Relaxed point defects in NbCsN2 (I-42d)

Each is one defect in a periodic cell, named by the atoms that it adds and removes. Nearby atoms may have rearranged, and its site needn't be the most stable one. Unless it was free, the lattice is the bulk crystal's, which may come from another functional.

One N vacancy (Cs16N31Nb16, net moment 0.9 μB), relaxed in r2SCAN:
63
Lattice="-12.4086 0 0 0 -12.4086 0 6.2043 6.2043 8.8206" pbc="T T T"
Nb -6.194 -6.205 0.022
Cs -9.339 -3.083 0.042
Cs -3.037 -3.098 0.013
Nb 0.071 -12.292 0.112
N -0.135 -7.889 0.973
N -6.561 -1.596 1.021
N -6.152 -10.857 1.103
N -5.771 -4.653 1.103
N 0.238 -4.653 1.103
N -6.561 -7.711 1.185
N -0.135 -1.417 1.232
Nb 0.071 -9.422 2.094
Nb -6.194 -9.297 2.237
Cs -9.339 -6.223 2.163
Cs -3.037 -6.209 2.193
Nb -6.194 -3.101 2.183
Nb 0.003 -3.094 2.233
Cs -3.142 -0.02 2.207
Cs -9.207 -0.01 2.281
N 1.752 -9.328 3.006
N -4.482 -9.093 3.105
N -7.766 -3.469 3.253
N -1.607 -3.358 3.259
N -4.697 -2.695 3.343
N -1.369 -9.486 3.354
N 1.518 -2.954 3.41
N -7.556 -9.547 3.59
Cs -6.205 -6.223 4.336
Nb -3.037 -9.335 4.36
Cs 0.054 -6.261 4.402
Nb -9.262 -3.096 4.43
Nb -3.133 -3.11 4.412
Nb -9.288 3.094 4.406
Cs -6.166 0.03 4.477
Cs 0.007 0.013 4.473
N -3.281 1.425 5.321
N 3.156 -7.654 5.405
N -3.443 -4.74 5.402
N 3.439 -1.437 5.379
N -3.048 -7.857 5.621
N -2.765 -1.665 5.647
N 2.761 1.638 5.624
N 2.924 -4.528 5.705
Cs 0.039 -3.132 6.548
Nb -3.084 -6.196 6.62
Cs -6.197 -3.115 6.552
Nb -3.058 -0.007 6.596
Nb 3.071 0.008 6.614
Cs -6.15 3.159 6.623
Nb 3.167 -6.176 6.666
Cs -0.001 3.12 6.69
N -1.351 -5.964 7.436
N -4.686 -0.148 7.616
N 4.835 -6.025 7.671
N 1.508 -0.407 7.683
N 4.598 0.255 7.767
N -1.562 0.367 7.773
N 1.722 -6.418 7.921
N -4.452 -6.183 8.02
Cs -3.003 -3.092 8.744
Nb 0.011 -6.214 8.788
Cs 3.062 -3.082 8.818
Nb -6.202 -0.008 8.792
